Relaxed structures from a DFT study of Ni substituting for Si at the Σ11 (113)[1-10] symmetric tilt grain boundary in fluorite CoSi2

They can include metastable forms and reference structures, such as a clean host or a free molecule. Learned potentials proposed many of the starting structures, and made any amorphous part.

A bicrystal and its third vector (Co60NiSi119), relaxed in r2SCAN:
180
Lattice="9.3966 6.233 -0.0097 -5.638 6.233 -0.0082 -0.0024 -0.034 24.1479" pbc="T T T"
Si -1.753 3.025 0.046
Si 1.754 2.996 0.039
Si 3.635 9.226 0.036
Si 0.127 9.26 0.029
Si -3.772 4.715 1.112
Si 3.745 4.716 1.104
Si 0.014 4.781 1.144
Si 1.892 11.013 1.125
Si -1.889 6.441 1.373
Si 5.627 6.44 1.38
Si 0.011 0.15 1.497
Si 1.891 6.384 1.478
Co -1.871 4.107 2.042
Co 5.646 4.108 2.034
Co 1.872 4.044 2.056
Co 3.75 10.274 2.052
Si 1.884 1.765 2.29
Si 0 8.029 2.277
Si 3.763 7.996 2.287
Si 7.517 8.03 2.286
Si -0.01 3.494 3.306
Si 3.769 3.489 3.281
Si 1.87 9.724 3.285
Si 5.648 9.722 3.277
Co -1.873 7.44 3.443
Co -0.002 1.213 3.49
Co 1.879 7.444 3.472
Co 5.642 7.44 3.45
Si 3.758 11.427 4.044
Si -1.877 5.2 4.065
Si 1.877 5.19 4.055
Si 5.641 5.2 4.058
Si -3.751 6.881 4.717
Si -0.002 6.89 4.735
Si 3.765 6.876 4.727
Si 7.513 6.891 4.743
Co -3.758 4.632 5.259
Co -0.002 4.638 5.279
Co 3.759 4.628 5.258
Co 1.884 10.871 5.256
Si -1.875 8.555 5.539
Si 1.877 8.563 5.541
Si 5.641 8.557 5.541
Si -0.005 2.331 5.562
Si 5.644 4.061 6.441
Si 3.765 10.291 6.439
Si -1.884 4.068 6.458
Si 1.879 4.051 6.451
Co 1.877 1.748 6.724
Co 0.004 7.992 6.747
Co 3.758 7.979 6.727
Co 7.515 7.998 6.755
Si -3.771 5.744 7.253
Si -0.006 5.741 7.277
Si 3.749 5.734 7.256
Si 7.547 5.744 7.258
Si -1.883 7.439 7.946
Si 1.881 7.419 7.94
Si 5.637 7.425 7.941
Si 0.003 1.194 7.969
Co -1.912 5.203 8.519
Co 1.869 5.177 8.521
Co 5.658 5.198 8.493
Co 3.788 11.409 8.529
Si 1.88 2.823 8.718
Si -1.903 2.905 8.742
Si 0.019 9.141 8.716
Si 3.772 9.088 8.677
Si -3.667 4.562 9.745
Si 3.844 4.627 9.689
Si -0.114 4.668 9.726
Si 1.827 10.863 9.682
Co -0.038 2.402 9.949
Co -1.837 8.606 9.935
Co 5.607 8.478 10.008
Co 1.918 8.554 9.982
Si 0.108 0.093 10.544
Si 1.842 6.28 10.494
Si 5.66 6.135 10.608
Si -1.97 6.223 10.619
Co 1.868 4.008 10.76
Co 3.764 10.229 10.767
Si 3.758 7.763 10.945
Si 7.534 7.918 10.928
Si -0.002 7.955 10.924
Ni 1.886 1.491 10.994
Co 0.051 5.628 12.007
Co 3.689 5.561 12.042
Co 7.605 5.617 11.996
Si 3.567 3.144 12.074
Si 0.17 3.171 12.09
Si 2.005 9.448 12.102
Si 5.535 9.38 12.12
Co -3.818 5.468 12.178
Si 1.86 1.368 13.143
Si 3.742 7.643 13.208
Si -0.011 7.709 13.156
Si 7.542 7.702 13.167
Si 5.648 5.974 13.436
Si -1.873 5.967 13.476
Si 1.855 6.039 13.544
Si 3.741 12.256 13.578
Co 0.023 2.134 14.123
Co -1.913 8.308 14.08
Co 5.634 8.286 14.109
Co 1.875 8.377 14.109
Si -0.008 4.416 14.339
Si 3.749 4.387 14.316
Si -3.761 4.375 14.37
Si 1.869 10.654 14.356
Si 1.887 2.677 15.348
Si -0.027 8.924 15.329
Si -1.887 2.686 15.351
Si 3.766 8.919 15.359
Co -1.878 4.959 15.541
Co 1.875 4.965 15.536
Co 5.618 4.969 15.509
Co 3.749 11.19 15.566
Si 0.003 0.98 16.115
Si -1.889 7.206 16.097
Si 1.874 7.218 16.097
Si 5.631 7.206 16.127
Si -3.756 5.516 16.814
Si -0.008 5.532 16.8
Si 3.753 5.517 16.804
Si 7.497 5.528 16.792
Co 1.879 1.538 17.327
Co -0.01 7.784 17.3
Co 3.752 7.771 17.325
Co 7.515 7.778 17.313
Si 1.88 3.845 17.612
Si -1.887 3.851 17.628
Si 5.626 3.857 17.608
Si 3.758 10.076 17.629
Si -0.003 2.121 18.504
Si -1.884 8.349 18.498
Si 5.635 8.35 18.505
Si 1.869 8.355 18.486
Co -3.761 4.417 18.842
Co -0.001 4.429 18.802
Co 3.753 4.414 18.829
Co 1.868 10.664 18.785
Si -3.771 6.669 19.312
Si 0.002 6.673 19.296
Si 3.745 6.67 19.316
Si 7.52 6.673 19.309
Si -1.875 4.985 20.03
Si 1.87 4.984 20.016
Si 5.636 4.986 20.021
Si 3.745 11.217 20.015
Co -0.008 1 20.582
Co -1.881 7.222 20.561
Co 1.872 7.232 20.562
Co 5.635 7.223 20.567
Si -0.012 3.316 20.749
Si 1.866 9.548 20.73
Si 3.759 3.279 20.803
Si 5.639 9.513 20.804
Si 1.945 1.552 21.743
Si 3.823 7.786 21.741
Si -0.083 7.807 21.752
Si 7.433 7.808 21.762
Co 1.843 3.836 22.062
Co -1.858 3.888 22.086
Co 5.658 3.887 22.076
Co 3.722 10.07 22.06
Si 1.897 6.115 22.55
Si 3.777 12.348 22.551
Si -1.895 6.257 22.663
Si 5.621 6.256 22.669
Co -0.008 2.156 22.849
Co 1.871 8.39 22.829
Si -3.771 4.455 23.029
Si 3.746 4.454 23.02
Si -0.006 4.623 23.028
Si 1.873 10.855 23.007
Co -3.836 6.755 24.065
Co 0.056 6.817 24.113
Co 3.681 6.754 24.069
Co 7.571 6.815 24.122
